Relaxed structures from a DFT study of the aqueous cleavage of the Si-H bond of Si(OSiH3)2(SiH3)-H (a cluster model of silicon's native oxide) by HF2⁻; 3 further explicit waters

They can include metastable forms and fragments. Learned potentials proposed many of the starting structures.

The reactants' complex (2 F, 17 H, 5 O and 4 Si atoms, charge -1, singlet), relaxed in B3LYP-D4 in a continuum of water:
28
pbc="F F F"
Si 0.875 4.116 0.04
O -0.239 2.901 0.05
Si -0.516 1.323 0.446
Si 0.4 0.918 2.569
O 0.206 0.379 -0.712
Si 1.735 0.086 -1.284
H -1.97 1.122 0.314
F -1.338 -1.317 1.63
F -3.123 -1.754 0.275
O 0.72 -2.845 0.694
O -1.769 -1.307 -2.001
O -0.165 -3.535 -1.901
H 0.702 4.899 -1.204
H 2.244 3.545 0.087
H 0.665 4.993 1.216
H -0.663 0.881 3.606
H 1.31 2.052 2.91
H 1.202 -0.328 2.624
H 2.176 1.242 -2.102
H 1.682 -1.132 -2.118
H 2.668 -0.09 -0.147
H -2.247 -1.532 0.961
H 0.429 -3.115 -0.204
H -0.007 -2.275 1.028
H -1.111 -0.667 -1.668
H -2.348 -1.47 -1.219
H -0.736 -4.318 -1.888
H -0.785 -2.769 -2.002

The products' complex (2 F, 17 H, 5 O and 4 Si atoms, charge -1, singlet), relaxed in B3LYP-D4 in a continuum of water:
28
pbc="F F F"
Si -2.836 -1.255 -1.124
O -1.323 -1.234 -0.459
Si 0.07 -0.391 -0.884
Si 1.514 -1.133 -2.577
O 0.265 1.093 -0.111
Si -0.186 2.62 -0.564
H 3.409 1.548 -1.276
F -0.836 0.425 -2.185
F 0.955 -1.179 0.35
O 1.547 1.024 2.349
O 0.146 -0.764 3.882
O -1.381 -2.359 2.155
H -2.807 -1.693 -2.54
H -3.616 -2.242 -0.338
H -3.505 0.064 -1.022
H 1.982 0.003 -3.421
H 0.79 -2.064 -3.491
H 2.729 -1.854 -2.104
H 0.431 3.016 -1.851
H -1.658 2.76 -0.646
H 0.318 3.52 0.502
H 0.634 -0.081 3.357
H 1.469 1.944 2.645
H 1.123 1.006 1.459
H 3.313 1.242 -0.585
H -0.432 -0.26 4.473
H -1.273 -1.969 1.264
H -0.842 -1.786 2.745

An intermediate (2 F, 17 H, 5 O and 4 Si atoms, charge -1, singlet), relaxed in B3LYP-D4 in a continuum of water:
28
pbc="F F F"
Si -0.93 -1.962 -2.432
O -0.132 -1.08 -1.307
Si -0.668 -0.347 0.236
Si -0.793 1.751 -0.824
O -2.076 -1.262 0.279
Si -3.41 -1.306 1.236
H 0.525 -0.881 0.937
F 4.865 0.379 1.835
F -1.122 0.426 1.838
O 1.051 1.926 2.362
O 2.474 -0.365 -1.493
O 3.04 1.341 0.569
H -2.188 -1.305 -2.875
H -0.04 -2.103 -3.615
H -1.268 -3.327 -1.948
H -1.278 2.886 0.013
H 0.53 2.163 -1.376
H -1.714 1.658 -1.996
H -4.09 0.013 1.295
H -4.342 -2.29 0.631
H -3.091 -1.749 2.616
H 0.794 2.857 2.287
H 2.754 0.722 -0.152
H 2.26 1.506 1.158
H 1.535 -0.683 -1.479
H 0.213 1.42 2.26
H 3.009 -1.162 -1.36
H 4.09 0.773 1.307

An intermediate (2 F, 17 H, 5 O and 4 Si atoms, charge -1, singlet), relaxed in B3LYP-D4 in a continuum of water:
28
pbc="F F F"
Si -3.295 -1.37 -0.853
O -1.661 -1.531 -1.055
Si -0.382 -0.312 -0.624
Si 0.255 -1.635 1.21
O -1.542 0.857 -0.36
Si -1.853 2.452 -0.585
H 0.259 -0.453 -1.951
F 1.239 1.975 1.928
F -0.831 -3.501 -2.245
O 3.645 1.051 2.108
O 0.968 1.047 -0.293
O 3.512 0.192 -0.484
H -3.895 -2.679 -1.213
H -3.645 -1.059 0.554
H -3.871 -0.332 -1.742
H 1.449 -1.175 1.968
H -0.885 -1.715 2.167
H 0.53 -3.027 0.753
H -1.374 2.898 -1.917
H -3.322 2.634 -0.508
H -1.209 3.279 0.463
H 2.709 1.41 2.113
H 3.685 0.474 0.452
H 3.631 0.298 2.718
H 1.039 1.464 0.678
H -1.171 -2.7 -1.755
H 1.893 0.744 -0.503
H 4.122 0.714 -1.026

An intermediate (2 F, 17 H, 5 O and 4 Si atoms, charge -1, singlet), relaxed in B3LYP-D4 in a continuum of water:
28
pbc="F F F"
Si -3.067 -0.872 -0.556
O -1.454 -1.084 -0.837
Si -0.071 0.111 -0.525
Si 0.472 -1.182 1.366
O -1.149 1.366 -0.307
Si -1.434 2.696 0.608
H 0.391 -0.117 -1.913
F 3.288 -0.249 -0.681
F -0.457 -3.002 -1.916
O 2.073 2.37 2.198
O 1.438 1.201 -0.239
O 2.436 -2.691 -1.888
H -3.723 -2.19 -0.749
H -3.318 -0.412 0.832
H -3.673 0.099 -1.5
H -0.706 -1.171 2.28
H 0.711 -2.604 0.995
H 1.647 -0.726 2.159
H -0.48 3.784 0.28
H -2.813 3.154 0.317
H -1.318 2.37 2.051
H 2.149 1.637 2.827
H 2.669 -1.839 -1.47
H 1.84 1.935 1.345
H 2.511 0.425 -0.482
H -0.925 -2.217 -1.468
H 1.5 1.945 -0.862
H 1.462 -2.736 -1.865
